Relaxed structures: MgBr2 on PtS2

In the stack, the two sheets are strained by up to about 3% to share a cell.

The stack (Br26Mg13Pt16S32), relaxed in r2SCAN+rVV10:
87
Lattice="13.9462 0 0 -6.9731 12.0777 0 0 0 23.0084" pbc="T T F"
S -0.002 2.011 6.979
S 3.48 2.007 6.973
S 6.975 2.01 6.963
S 10.466 2.014 6.971
S -1.742 5.036 6.977
S 1.739 5.03 6.978
S 5.225 5.032 6.97
S 8.716 5.04 6.968
S 3.488 8.049 6.979
S -3.486 8.057 6.978
S 0.003 8.051 6.979
S 6.973 8.056 6.978
S -5.231 11.071 6.98
S -1.741 11.067 6.974
S 1.751 11.066 6.973
S 5.235 11.069 6.979
Pt 10.463 0.001 8.242
Pt -1.744 3.022 8.245
Pt 1.742 3.016 8.247
Pt 5.229 3.015 8.231
Pt 8.717 3.022 8.23
Pt -3.488 6.042 8.243
Pt 0 6.039 8.25
Pt 3.485 6.035 8.245
Pt 6.97 6.039 8.238
Pt -5.23 9.059 8.249
Pt -1.741 9.058 8.248
Pt 1.747 9.056 8.248
Pt 5.23 9.057 8.249
Pt -3.485 12.075 8.244
Pt 0.006 12.076 8.235
Pt 0.001 -0.001 8.251
S 1.749 1.003 9.517
S 5.241 1.001 9.5
S 8.721 1.016 9.497
S 12.203 1.014 9.515
S -0.002 4.027 9.518
S 3.489 4.016 9.508
S 6.968 4.019 9.491
S 10.452 4.033 9.504
S -1.745 7.047 9.518
S 1.744 7.041 9.52
S 5.225 7.038 9.512
S 8.709 7.043 9.511
S -3.482 10.063 9.518
S 0.008 10.067 9.513
S 3.489 10.068 9.516
S 6.972 10.063 9.522
Br 8.346 0.474 13.024
Br 4.591 1.417 13.031
Br 0.847 2.338 13.006
Br 11.042 3.255 13.015
Br 7.294 4.199 13.041
Br 3.531 5.135 13.021
Br -0.227 6.053 13.006
Br -3.972 6.982 13.017
Br 6.217 7.913 13.009
Br 2.454 8.841 12.998
Br -1.308 9.768 13.012
Br -5.056 10.703 13.002
Br 5.135 11.62 12.995
Mg 0.301 0.167 14.496
Mg 10.503 1.096 14.498
Mg 6.741 2.033 14.525
Mg 2.99 2.957 14.523
Mg -0.767 3.874 14.495
Mg 9.44 4.824 14.522
Mg 5.668 5.743 14.523
Mg 1.92 6.696 14.498
Mg -1.839 7.602 14.514
Mg 8.341 8.544 14.497
Mg 4.605 9.468 14.495
Mg 0.856 10.393 14.496
Mg -2.909 11.309 14.518
Br 2.447 0.786 15.995
Br 12.644 1.711 15.992
Br 8.899 2.644 15.998
Br 5.135 3.577 16.008
Br 1.38 4.509 15.99
Br -2.365 5.429 15.998
Br 7.818 6.371 15.998
Br 4.064 7.303 15.993
Br 0.311 8.227 15.992
Br -3.452 9.151 15.997
Br 6.743 10.085 15.994
Br 2.996 11.007 15.991
Br -0.762 11.934 15.998
